Relaxed structures from a DFT study of an O dangling bond (backed by one Al) near the interface of amorphous Al2O3 on monolayer WSe2

They can include metastable forms and reference structures, such as a clean host or a free molecule. Learned potentials proposed many of the starting structures, and made any amorphous part.

A periodic cell (Al64H7O100Se32W16, charge -1), relaxed in r2SCAN+rVV10:
219
Lattice="13.1978 0 0 0 11.4296 0 0 0 19.3007" pbc="T T T"
Se 3.891 0.865 1.541
Se 7.209 0.876 1.546
Se 2.235 3.712 1.55
Se 5.549 3.711 1.55
Se 3.893 6.555 1.517
Se 7.21 6.565 1.533
Se 2.236 9.433 1.53
Se 5.548 9.439 1.514
Se 8.859 9.443 1.54
Se 0.606 0.855 1.568
Se 10.508 0.877 1.575
Se 8.846 3.734 1.579
Se 12.125 3.751 1.603
Se 0.576 6.569 1.557
Se 10.499 6.597 1.58
Se 12.141 9.446 1.554
W 0.6 2.769 3.235
W 3.892 2.768 3.217
W 7.197 2.771 3.231
W 2.249 5.62 3.207
W 5.547 5.625 3.203
W 8.846 5.638 3.236
W 0.595 8.48 3.21
W 3.9 8.465 3.173
W 7.191 8.48 3.185
W 10.497 8.495 3.232
W 2.257 11.333 3.216
W 5.549 11.341 3.199
W 8.844 11.342 3.22
W 12.159 11.341 3.235
W 10.489 2.779 3.25
W 12.136 5.641 3.256
Se 5.532 9.424 4.843
Se 0.619 0.862 4.885
Se 3.907 0.859 4.88
Se 7.188 0.857 4.884
Se 10.493 0.858 4.898
Se 2.252 3.726 4.894
Se 5.539 3.727 4.885
Se 8.832 3.73 4.912
Se 12.149 3.725 4.919
Se 0.611 6.578 4.886
Se 3.899 6.575 4.86
Se 7.181 6.594 4.875
Se 10.486 6.602 4.912
Se 2.271 9.406 4.854
Se 8.819 9.427 4.864
Se 12.156 9.439 4.894
H 1.483 7.912 7.081
H 1.755 11.183 7.144
H 9.586 6.226 7.435
O 12.381 0.604 7.688
H 7.484 8.511 7.719
O 7.004 9.356 7.774
O 9.746 10.288 7.76
O 1.522 10.541 7.827
O 1.44 2.226 7.92
O 9.495 5.423 7.952
O 1.376 7.643 8.003
Al 10.663 0.422 8.061
O 6.913 6.129 8.146
O 4.264 7.515 8.112
O 9.132 1.15 8.235
O 6.644 0.45 8.307
O 7.104 3.395 8.338
O 12.18 8.979 8.343
O 4.32 1.943 8.409
O 11.689 3.24 8.371
O 12.068 6.011 8.356
Al 8.065 10.891 8.366
Al 13.009 2.181 8.469
O 4.429 4.75 8.533
Al 5.361 8.946 8.487
O 4.26 10.31 8.617
Al 13.039 10.577 8.604
Al 5.406 3.308 8.713
Al 12.91 7.397 8.73
Al 7.979 4.965 8.837
Al 10.953 4.747 8.862
Al 5.407 6.314 8.896
Al 5.09 0.423 9.001
Al 2.779 7.331 9.049
Al 10.606 9.449 9.045
Al 2.647 2.023 9.089
Al 8.29 2.342 9.134
Al 2.487 10.284 9.383
O 9.344 3.704 9.571
O 11.391 11.029 9.649
O 5.979 8.026 9.82
O 2.348 5.849 9.866
O 9.798 8.208 9.88
O 2.739 0.485 10.025
O 0.759 10.086 10.042
O 8.385 10.48 10.101
O 13.191 1.725 10.237
Al 3.653 4.612 10.213
O 2.924 8.673 10.223
O 2.502 3.192 10.44
O 5.287 3.403 10.535
O 0.15 7.418 10.48
O 5.133 0.628 10.744
O 7.749 1.725 10.659
O 7.624 5.027 10.678
O 10.666 5.502 10.669
O 4.959 5.933 10.658
Al 1.043 5.967 11.127
Al 8.542 8.957 11.115
Al 11.984 0.716 11.161
O 0.092 4.446 11.268
Al 9.244 4.429 11.285
Al 10.713 7.248 11.293
Al 0.007 9.206 11.398
Al 8.58 0.273 11.458
Al 0.942 2.778 11.529
Al 5.77 7.642 11.495
Al 6.173 1.804 11.596
Al 6.061 4.731 11.624
Al 3.548 0.608 11.676
O 10.265 0.922 11.652
O 11.483 8.846 11.722
O 9.093 7.453 11.972
Al 3.012 8.66 12.016
O 6.91 8.926 12.018
O 10.477 3.471 12.178
Al 11.76 4.718 12.187
O 12.66 10.827 12.259
O 3.617 10.355 12.411
O 1.889 1.018 12.545
O 2.051 6.205 12.494
O 9.1 10.084 12.477
O 7.094 0.411 12.589
O 4.407 7.792 12.637
O 1.33 8.851 12.565
O 12.57 1.836 12.656
O 6.628 3.275 12.659
O 6.467 6.356 12.653
O 11.679 6.469 12.675
O 4.339 1.874 12.809
O 4.545 4.774 13.038
O 1.824 3.457 13.084
O 8.784 5.117 13.141
Al 10.848 9.992 13.084
Al 10.62 1.913 13.227
Al 8.123 6.747 13.168
Al 0.345 0.512 13.508
Al 7.364 9.667 13.596
O 8.78 2.202 13.75
Al 2.666 5.106 13.728
O 12.266 4.289 13.838
Al 5.023 6.477 13.812
Al 2.774 1.969 13.906
Al 5.274 3.217 13.93
O 10.822 0.075 14.059
Al 8.153 3.814 14.113
Al 3.963 10.381 14.143
Al 7.574 1.008 14.173
Al 11.807 7.059 14.313
O 7.919 8.046 14.347
Al 1.195 8.956 14.307
Al 0.521 3.549 14.423
O 10.981 8.687 14.397
O 5.594 9.961 14.628
O 0.515 10.539 14.713
O 3.591 6.208 14.842
O 7.954 10.846 14.793
O 3.359 0.464 14.871
O 6.187 1.8 14.949
O 0.972 1.855 14.877
O 6.603 4.305 14.884
O 2.9 9.098 14.851
O 11.019 2.322 14.999
O 3.721 3.208 14.957
O 0.213 7.636 14.959
O 1.458 4.909 15.054
Al 11.261 4.062 15.327
O 5.86 6.991 15.437
O 11.07 5.921 15.483
Al 10.665 0.649 15.743
O 9.317 4.12 15.775
Al 7.574 7.653 16.076
Al 10.589 8.961 16.149
O 12.844 3.642 16.239
O 8.926 1.204 16.314
Al 4.431 6.453 16.349
Al 5.78 10.146 16.411
O 12.262 0.507 16.549
O 9.427 7.727 16.547
Al 0.236 10.586 16.546
Al 8.249 10.899 16.542
Al 3.234 0.534 16.645
Al 6.649 4.694 16.587
O 9.947 10.495 16.577
Al 6.112 1.758 16.718
Al 3.673 3.502 16.715
Al 0.945 4.829 16.739
Al 9.645 5.959 16.698
Al 3.056 8.971 16.673
Al 0.268 1.858 16.772
O 7.77 5.998 16.844
Al 0.213 7.81 16.793
O 7.198 9.22 16.831
O 12.179 9.074 16.903
Al 8.977 2.801 16.992
O 4.891 4.821 17.005
O 1.371 9.172 17.006
O 4.091 10.401 16.97
O 6.618 0.144 17.105
O 1.541 0.471 17.076
O 4.365 1.88 17.168
O 7.18 3.102 17.292
O 2.113 3.687 17.38
O 3.819 7.642 17.377
O 0.537 6.307 17.485
O 10.177 2.809 18.212
O 10.327 5.472 18.189
H 11.105 2.492 18.272
O 12.924 2.2 18.424
H 10.424 4.529 18.396
H 0.178 2.941 18.835

A periodic cell (Al64H7O100Se32W16, charge -1), relaxed in r2SCAN+rVV10:
219
Lattice="13.1978 0 0 0 11.4296 0 0 0 19.3007" pbc="T T T"
Se 0.61 0.499 1.532
Se 3.907 0.494 1.525
Se 7.214 0.496 1.535
Se 2.256 3.347 1.541
Se 5.559 3.341 1.536
Se 0.601 6.192 1.542
Se 3.905 6.191 1.511
Se 7.212 6.196 1.517
Se 2.251 9.06 1.518
Se 5.557 9.064 1.51
Se 8.862 9.072 1.519
Se 12.162 9.073 1.528
Se 10.515 0.505 1.55
Se 8.857 3.339 1.557
Se 12.134 3.374 1.586
Se 10.52 6.206 1.556
W 0.609 2.402 3.212
W 3.906 2.396 3.204
W 7.206 2.394 3.215
W 10.504 2.406 3.234
W 2.263 5.253 3.201
W 5.558 5.254 3.192
W 8.851 5.255 3.208
W 12.162 5.262 3.241
W 0.607 8.103 3.194
W 3.91 8.095 3.173
W 7.208 8.106 3.177
W 10.508 8.124 3.194
W 2.262 10.968 3.191
W 5.559 10.966 3.191
W 8.857 10.966 3.204
W 12.169 10.971 3.207
Se 2.27 9.052 4.842
Se 5.548 9.05 4.838
Se 0.625 0.495 4.857
Se 3.912 0.488 4.866
Se 7.204 0.483 4.872
Se 10.507 0.49 4.872
Se 2.264 3.354 4.879
Se 5.552 3.355 4.873
Se 8.846 3.359 4.894
Se 12.164 3.352 4.905
Se 0.624 6.208 4.885
Se 3.914 6.205 4.861
Se 7.201 6.213 4.86
Se 10.498 6.226 4.872
Se 8.848 9.052 4.854
Se 12.16 9.063 4.866
H 1.457 8.261 7.171
H 1.769 11.281 7.17
H 9.561 6.348 7.48
O 12.369 0.724 7.697
H 7.479 8.676 7.696
O 6.994 9.517 7.764
O 9.735 10.411 7.776
O 1.529 10.623 7.836
O 1.433 2.296 7.918
O 9.477 5.524 7.964
O 1.359 7.749 7.987
Al 10.659 0.54 8.11
O 6.907 6.237 8.129
O 4.262 7.656 8.091
O 9.132 1.277 8.27
O 12.041 6.145 8.34
O 12.186 9.109 8.331
O 6.654 0.603 8.352
O 4.309 2.062 8.426
O 11.697 3.377 8.38
O 7.079 3.498 8.37
Al 8.064 11.026 8.402
Al 13.004 2.301 8.476
O 4.405 4.894 8.498
Al 5.359 9.08 8.489
O 4.266 10.445 8.635
Al 13.041 10.702 8.624
Al 5.375 3.446 8.726
Al 12.895 7.519 8.737
Al 7.958 5.067 8.848
Al 10.944 4.874 8.881
Al 5.401 6.443 8.878
Al 5.095 0.558 9.039
Al 2.776 7.449 9.025
Al 10.613 9.569 9.041
Al 2.635 2.135 9.104
Al 8.254 2.44 9.186
Al 2.49 10.399 9.409
O 9.327 3.808 9.591
O 11.399 11.139 9.665
O 2.319 5.979 9.847
O 5.993 8.155 9.805
O 9.84 8.34 9.909
O 2.748 0.602 10.045
O 0.756 10.204 10.062
O 8.391 10.602 10.132
O 13.186 1.85 10.244
Al 3.637 4.742 10.199
O 2.918 8.779 10.217
O 2.459 3.327 10.423
O 5.194 3.587 10.521
O 0.093 7.537 10.499
O 4.934 6.093 10.639
O 7.746 1.807 10.722
O 7.595 5.14 10.667
O 10.667 5.635 10.677
O 5.153 0.73 10.785
Al 1.032 6.1 11.121
Al 8.548 9.079 11.134
Al 12.006 0.839 11.194
O 0.081 4.587 11.272
Al 9.237 4.553 11.294
Al 10.721 7.384 11.329
Al 13.186 9.348 11.437
Al 8.602 0.378 11.527
Al 0.926 2.924 11.53
Al 5.757 7.751 11.478
Al 6.024 4.84 11.609
Al 3.554 0.709 11.698
O 10.296 1.013 11.687
Al 6.213 1.813 11.731
O 11.482 8.977 11.829
O 9.082 7.572 11.968
Al 3.001 8.748 12.013
O 6.904 9.03 12.019
O 10.501 3.59 12.166
Al 11.751 4.851 12.194
O 12.691 10.968 12.28
O 3.615 10.445 12.409
O 2.053 6.332 12.481
O 9.098 10.192 12.506
O 1.923 1.111 12.573
O 6.608 3.389 12.641
O 6.445 6.465 12.643
O 4.403 7.907 12.638
O 1.325 8.951 12.569
O 7.137 0.482 12.711
O 12.613 1.968 12.678
O 11.619 6.586 12.737
O 4.366 1.97 12.821
O 4.524 4.887 13.029
O 1.833 3.571 13.076
O 8.755 5.228 13.07
Al 8.099 6.859 13.146
Al 10.607 2.028 13.245
Al 10.807 10.128 13.187
Al 0.377 0.624 13.521
O 8.784 2.325 13.624
Al 7.329 9.802 13.591
Al 2.668 5.219 13.712
O 12.295 4.429 13.836
Al 5.014 6.59 13.809
Al 2.796 2.069 13.92
Al 5.278 3.323 13.936
Al 8.119 3.913 14.034
Al 3.964 10.463 14.141
O 10.784 0.207 14.17
Al 7.725 1.118 14.345
Al 1.196 9.048 14.31
Al 0.538 3.656 14.416
Al 11.758 7.197 14.367
O 7.92 8.131 14.356
O 10.919 8.812 14.494
O 5.591 10.042 14.627
O 0.544 10.638 14.712
O 3.581 6.317 14.836
O 7.961 10.86 14.843
O 3.4 0.555 14.873
O 6.21 1.922 14.94
O 1.026 1.973 14.889
O 6.575 4.436 14.85
O 2.898 9.186 14.862
O 11.012 2.466 14.98
O 3.726 3.309 14.962
O 0.181 7.756 14.976
O 1.463 5.024 15.052
Al 11.286 4.175 15.29
O 5.827 7.129 15.443
O 9.247 4.247 15.569
O 11.079 6.009 15.565
Al 10.67 0.898 15.925
O 8.662 1.41 16.073
Al 7.538 7.767 16.071
O 12.858 3.734 16.233
Al 10.543 9.127 16.249
Al 4.41 6.555 16.348
Al 5.787 10.235 16.407
O 12.351 0.621 16.526
Al 0.278 10.694 16.54
Al 3.301 0.626 16.644
Al 6.631 4.791 16.558
Al 9.547 5.973 16.584
O 9.454 7.784 16.639
Al 8.219 11.034 16.569
Al 6.178 1.874 16.706
Al 3.693 3.602 16.718
Al 0.941 4.941 16.734
Al 3.051 9.059 16.682
O 9.916 10.691 16.723
Al 0.355 1.948 16.753
O 7.732 6.112 16.811
Al 0.183 7.927 16.808
O 12.163 9.204 16.946
O 7.185 9.304 16.875
Al 9.036 3.021 16.95
O 4.892 4.931 17.002
O 1.366 9.261 17.021
O 4.106 10.471 16.981
O 6.59 0.235 17.14
O 1.615 0.551 17.063
O 4.407 1.99 17.169
O 7.203 3.249 17.305
O 2.145 3.847 17.395
O 3.761 7.704 17.398
O 0.432 6.397 17.486
O 10.369 2.032 17.599
O 9.81 4.667 17.828
H 11.177 2.308 18.068
O 13.152 2.302 18.439
H 10.184 4.739 18.71
H 0.564 2.946 18.807

A periodic cell (Al64H7O100Se32W16, charge +1), relaxed in HSE06+D3(BJ):
219
Lattice="13.1978 0 0 0 11.4296 0 0 0 19.3007" pbc="T T T"
Se 0.6 0.374 1.631
Se 3.905 0.377 1.63
Se 7.197 0.379 1.649
Se 2.262 3.23 1.649
Se 0.6 6.075 1.626
Se 3.901 6.071 1.615
Se 7.195 6.075 1.629
Se 2.247 8.939 1.615
Se 5.548 8.945 1.62
Se 8.84 8.954 1.623
Se 12.147 8.955 1.619
Se 10.491 0.384 1.652
Se 5.554 3.219 1.651
Se 8.822 3.213 1.671
Se 12.126 3.237 1.684
Se 10.494 6.084 1.68
W 0.609 2.281 3.293
W 3.899 2.275 3.299
W 7.193 2.271 3.324
W 10.483 2.286 3.317
W 2.254 5.138 3.284
W 5.545 5.134 3.289
W 8.829 5.125 3.305
W 12.164 5.14 3.307
W 0.593 7.983 3.268
W 3.9 7.974 3.262
W 7.197 7.985 3.275
W 10.495 8.015 3.277
W 2.255 10.848 3.27
W 5.546 10.845 3.289
W 8.84 10.843 3.297
W 12.155 10.849 3.286
Se 0.614 0.376 4.915
Se 3.895 0.365 4.943
Se 10.498 0.372 4.938
Se 2.253 3.239 4.95
Se 0.611 6.089 4.947
Se 3.897 6.087 4.938
Se 7.188 6.091 4.943
Se 10.498 6.104 4.927
Se 2.253 8.932 4.904
Se 5.532 8.927 4.919
Se 8.84 8.929 4.934
Se 12.152 8.943 4.929
Se 7.192 0.355 4.956
Se 5.536 3.236 4.96
Se 8.838 3.236 4.98
Se 12.157 3.234 4.957
H 1.453 8.199 7.125
H 1.737 11.2 7.098
H 9.545 6.391 7.479
O 12.348 0.729 7.688
H 7.447 8.659 7.73
O 6.964 9.495 7.803
O 9.704 10.387 7.771
O 1.497 10.611 7.82
O 1.4 2.332 7.912
Al 10.635 0.51 8.042
O 9.456 5.571 7.961
O 1.335 7.747 7.971
O 4.229 7.626 8.096
O 9.124 1.268 8.215
O 6.875 6.265 8.156
O 6.639 0.598 8.33
O 7.09 3.526 8.313
O 12.158 9.124 8.342
O 4.299 2.059 8.378
O 11.687 3.404 8.358
O 12.011 6.175 8.351
Al 8.041 11.016 8.38
Al 12.973 2.314 8.453
O 4.405 4.849 8.512
Al 5.318 9.055 8.481
O 4.237 10.43 8.6
Al 13.018 10.712 8.606
Al 5.393 3.416 8.686
Al 12.879 7.539 8.717
Al 10.927 4.89 8.842
Al 7.943 5.095 8.825
Al 5.365 6.43 8.893
Al 5.065 0.541 8.973
Al 2.737 7.457 9.017
Al 10.587 9.576 9.049
Al 2.628 2.137 9.05
Al 8.279 2.47 9.098
Al 2.465 10.407 9.37
O 9.326 3.835 9.553
O 11.361 11.16 9.648
O 2.296 5.979 9.831
O 5.908 8.146 9.83
O 9.813 8.339 9.909
O 2.72 0.61 9.999
O 0.738 10.231 10.041
O 8.396 10.602 10.115
O 13.152 1.866 10.227
Al 3.595 4.748 10.154
O 2.889 8.795 10.196
O 2.481 3.318 10.394
O 5.317 3.485 10.509
O 0.108 7.553 10.474
O 7.759 1.86 10.636
O 4.904 6.016 10.634
O 5.112 0.748 10.714
O 7.602 5.155 10.659
O 10.656 5.623 10.679
Al 11.956 0.85 11.148
Al 1.008 6.103 11.106
Al 8.574 9.092 11.136
Al 9.23 4.568 11.25
O 0.067 4.577 11.258
Al 10.725 7.377 11.303
Al 8.571 0.412 11.436
Al 13.189 9.337 11.383
Al 6.153 1.951 11.5
Al 0.923 2.923 11.463
Al 5.765 7.816 11.504
Al 3.537 0.728 11.637
Al 6.028 4.865 11.562
O 10.248 1.044 11.68
O 11.482 8.973 11.76
O 9.114 7.595 11.995
Al 2.997 8.791 11.982
O 6.941 9.047 12.031
O 10.425 3.597 12.199
Al 11.725 4.835 12.163
O 12.638 10.963 12.239
O 3.619 10.478 12.372
O 7.067 0.533 12.526
O 1.884 1.127 12.521
O 2.03 6.326 12.461
O 1.324 8.994 12.545
O 9.092 10.223 12.518
O 6.628 3.4 12.624
O 6.437 6.495 12.62
O 4.388 7.927 12.621
O 12.556 1.968 12.651
O 11.684 6.579 12.677
O 4.321 2.022 12.76
O 1.823 3.575 13.023
O 4.525 4.893 12.998
O 8.732 5.258 13.093
Al 8.089 6.895 13.135
Al 10.856 10.131 13.097
Al 10.605 2.027 13.238
Al 0.337 0.628 13.443
Al 7.426 9.823 13.595
Al 2.658 5.232 13.677
Al 2.776 2.087 13.841
O 8.736 2.314 13.83
O 12.254 4.395 13.815
Al 5.004 6.587 13.773
Al 5.215 3.347 13.867
Al 7.999 3.912 13.898
O 10.847 0.207 14.088
Al 7.468 1.147 14.088
Al 3.987 10.506 14.093
Al 0.531 3.669 14.314
Al 11.837 7.204 14.289
Al 1.202 9.118 14.28
O 7.928 8.177 14.355
O 10.981 8.802 14.399
O 5.625 10.113 14.585
O 0.494 10.689 14.693
O 3.381 0.597 14.806
O 0.962 1.997 14.827
O 6.55 4.456 14.794
O 3.575 6.329 14.802
O 2.905 9.257 14.825
O 7.952 11.072 14.812
O 6.127 1.95 14.898
O 3.676 3.342 14.915
O 0.231 7.792 14.935
O 11.011 2.439 15.012
O 1.431 5.016 15.002
Al 11.278 4.169 15.282
O 5.857 7.085 15.434
O 11.136 6.045 15.487
O 9.357 4.322 15.691
Al 10.686 0.781 15.777
Al 7.559 7.804 16.071
Al 10.595 9.072 16.135
O 12.838 3.73 16.272
Al 4.391 6.6 16.313
Al 5.82 10.324 16.355
Al 6.586 4.89 16.47
Al 9.594 6.03 16.456
O 9.944 10.604 16.525
Al 0.239 10.713 16.523
Al 3.262 0.664 16.566
O 12.275 0.668 16.628
O 9.109 1.386 16.63
Al 0.308 1.958 16.585
O 9.467 7.797 16.567
Al 3.068 9.134 16.638
Al 8.28 11.107 16.564
Al 6.072 1.928 16.662
Al 3.664 3.662 16.664
Al 0.916 4.992 16.675
O 7.785 6.116 16.79
Al 0.225 7.967 16.76
O 7.216 9.382 16.812
Al 8.906 3.074 16.899
O 12.188 9.226 16.884
O 4.125 10.55 16.917
O 1.567 0.61 16.971
O 4.863 4.973 16.954
O 1.381 9.323 16.982
O 6.633 0.336 17.06
O 4.334 2.037 17.122
O 7.131 3.291 17.166
O 3.778 7.78 17.335
O 2.147 3.953 17.395
O 0.435 6.438 17.434
O 10.255 5.114 17.994
O 10.027 3.706 18.16
O 0.428 2.416 18.413
H 1.199 3.049 18.403
H 12.876 2.848 18.849
H 10.315 5.463 18.913

A periodic cell (Al64H7O100Se32W16, net moment 1 μB), relaxed in HSE06+D3(BJ):
219
Lattice="13.1978 0 0 0 11.4296 0 0 0 19.3007" pbc="T T T"
Se 0.537 0.516 1.619
Se 3.833 0.521 1.599
Se 7.136 0.526 1.612
Se 10.432 0.534 1.628
Se 2.177 3.376 1.609
Se 5.484 3.369 1.611
Se 8.775 3.37 1.635
Se 0.521 6.225 1.609
Se 3.829 6.219 1.583
Se 7.134 6.224 1.595
Se 10.436 6.234 1.635
Se 2.177 9.088 1.591
Se 5.481 9.094 1.586
Se 8.78 9.103 1.594
Se 12.081 9.105 1.6
Se 12.057 3.406 1.673
W 0.527 8.133 3.25
W 3.833 8.123 3.232
W 7.13 8.135 3.24
W 0.538 2.43 3.276
W 3.828 2.424 3.261
W 7.128 2.423 3.278
W 10.421 2.434 3.294
W 2.184 5.282 3.254
W 5.479 5.282 3.252
W 8.77 5.282 3.273
W 12.087 5.297 3.297
W 10.428 8.156 3.253
W 2.192 10.993 3.252
W 5.481 10.995 3.253
W 8.777 10.995 3.268
W 12.088 10.998 3.269
Se 0.551 0.52 4.9
Se 3.836 0.519 4.912
Se 7.124 0.512 4.919
Se 10.43 0.519 4.92
Se 2.188 3.386 4.922
Se 5.471 3.382 4.918
Se 8.766 3.386 4.944
Se 12.086 3.383 4.944
Se 0.548 6.238 4.925
Se 3.833 6.231 4.903
Se 7.118 6.242 4.909
Se 10.421 6.259 4.914
Se 2.193 9.074 4.884
Se 5.469 9.079 4.886
Se 8.77 9.079 4.9
Se 12.082 9.09 4.909
H 1.474 8.199 7.148
H 1.748 11.245 7.133
H 9.578 6.328 7.474
O 12.365 0.705 7.691
H 7.472 8.616 7.742
O 6.995 9.457 7.793
O 9.734 10.371 7.771
O 1.516 10.607 7.814
O 1.432 2.294 7.907
O 9.49 5.519 7.974
O 1.368 7.726 7.983
Al 10.658 0.495 8.071
O 4.266 7.602 8.095
O 9.143 1.246 8.243
O 6.919 6.23 8.164
O 6.652 0.547 8.31
O 7.118 3.491 8.345
O 12.186 9.089 8.335
O 4.327 2.039 8.388
O 11.716 3.374 8.373
O 12.045 6.14 8.359
Al 8.064 10.988 8.388
Al 13.005 2.285 8.459
O 4.441 4.836 8.518
Al 5.348 9.035 8.483
O 4.259 10.406 8.595
Al 13.039 10.683 8.61
Al 5.419 3.397 8.71
Al 12.909 7.507 8.734
Al 10.959 4.86 8.873
Al 7.977 5.061 8.854
Al 5.408 6.408 8.901
Al 5.09 0.517 8.98
Al 2.778 7.427 9.023
Al 10.616 9.546 9.043
Al 2.653 2.115 9.063
Al 8.309 2.445 9.141
Al 2.489 10.38 9.369
O 9.356 3.805 9.591
O 11.397 11.121 9.648
O 2.342 5.95 9.838
O 5.949 8.121 9.821
O 9.847 8.319 9.918
O 2.75 0.581 10.001
O 0.766 10.185 10.034
O 8.416 10.574 10.116
O 13.191 1.829 10.222
Al 3.65 4.714 10.181
O 2.925 8.771 10.195
O 2.501 3.295 10.399
O 5.301 3.483 10.523
O 0.134 7.517 10.487
O 4.953 6.007 10.647
O 5.142 0.72 10.719
O 7.763 1.814 10.655
O 7.628 5.125 10.68
O 10.682 5.607 10.69
Al 1.051 6.069 11.109
Al 8.585 9.064 11.137
Al 12.003 0.818 11.158
Al 9.248 4.543 11.298
O 0.095 4.554 11.258
Al 10.743 7.357 11.324
Al 0.02 9.317 11.401
Al 8.598 0.379 11.454
Al 0.944 2.891 11.484
Al 5.79 7.762 11.494
Al 3.567 0.698 11.646
Al 6.167 1.908 11.561
Al 6.061 4.823 11.609
O 10.288 1.02 11.654
O 11.511 8.95 11.788
O 9.12 7.561 11.986
Al 3.028 8.769 11.983
O 6.949 9.021 12.017
O 10.48 3.579 12.198
Al 11.762 4.824 12.174
O 12.703 10.944 12.233
O 3.643 10.45 12.38
O 1.93 1.099 12.525
O 2.069 6.283 12.464
O 1.356 8.948 12.549
O 9.115 10.192 12.505
O 7.097 0.48 12.561
O 12.616 1.948 12.639
O 6.643 3.358 12.636
O 6.465 6.467 12.634
O 4.413 7.899 12.61
O 11.674 6.561 12.709
O 4.37 1.967 12.773
O 1.855 3.544 13.029
O 4.564 4.868 13.015
O 8.765 5.227 13.116
Al 8.114 6.862 13.15
Al 10.851 10.079 13.127
Al 10.626 2.003 13.214
Al 0.385 0.603 13.455
Al 7.408 9.809 13.583
O 8.792 2.277 13.738
Al 2.695 5.189 13.684
O 12.298 4.404 13.822
Al 5.02 6.581 13.777
Al 2.82 2.059 13.853
Al 5.296 3.321 13.901
O 10.862 0.17 14.071
Al 7.547 1.126 14.115
Al 8.177 3.902 14.091
Al 4.004 10.48 14.105
Al 0.555 3.635 14.333
Al 11.823 7.156 14.336
O 7.949 8.165 14.34
Al 1.229 9.062 14.287
O 10.98 8.766 14.437
O 5.644 10.095 14.584
O 0.546 10.645 14.686
O 3.404 0.563 14.83
O 1.017 1.961 14.827
O 6.609 4.401 14.842
O 3.591 6.299 14.802
O 2.935 9.211 14.824
O 7.979 11.013 14.806
O 6.203 1.916 14.937
O 3.734 3.299 14.914
O 0.236 7.748 14.945
O 11.066 2.416 14.953
O 1.477 4.979 15.01
Al 11.296 4.137 15.276
O 5.839 7.125 15.396
O 11.119 5.989 15.543
O 9.334 4.215 15.634
Al 10.708 0.791 15.752
Al 7.559 7.786 16.044
O 12.862 3.704 16.236
Al 10.601 9.05 16.182
Al 4.424 6.563 16.304
Al 5.852 10.298 16.357
O 12.333 0.641 16.535
O 9.038 1.398 16.451
Al 6.629 4.799 16.532
Al 9.569 5.979 16.549
Al 0.271 10.689 16.509
Al 8.313 11.109 16.545
Al 3.307 0.638 16.596
Al 0.397 1.956 16.617
O 9.473 7.767 16.595
Al 3.099 9.087 16.638
O 9.98 10.607 16.566
Al 6.176 1.903 16.704
Al 3.679 3.589 16.665
Al 0.956 4.914 16.679
O 7.739 6.117 16.733
Al 0.256 7.919 16.77
O 7.23 9.344 16.812
O 12.213 9.177 16.904
O 4.153 10.505 16.925
O 1.609 0.593 17.026
O 4.875 4.924 16.957
O 1.409 9.287 16.972
O 6.668 0.287 17.095
O 4.41 1.995 17.134
Al 9.087 3.083 17.109
O 7.218 3.259 17.28
O 2.091 3.716 17.313
O 3.787 7.722 17.343
O 0.518 6.384 17.433
O 9.751 4.821 17.91
O 10.447 2.547 18.149
O 13.062 2.24 18.398
H 12.069 2.392 18.399
H 9.959 5.008 18.826
H 0.305 2.945 18.882
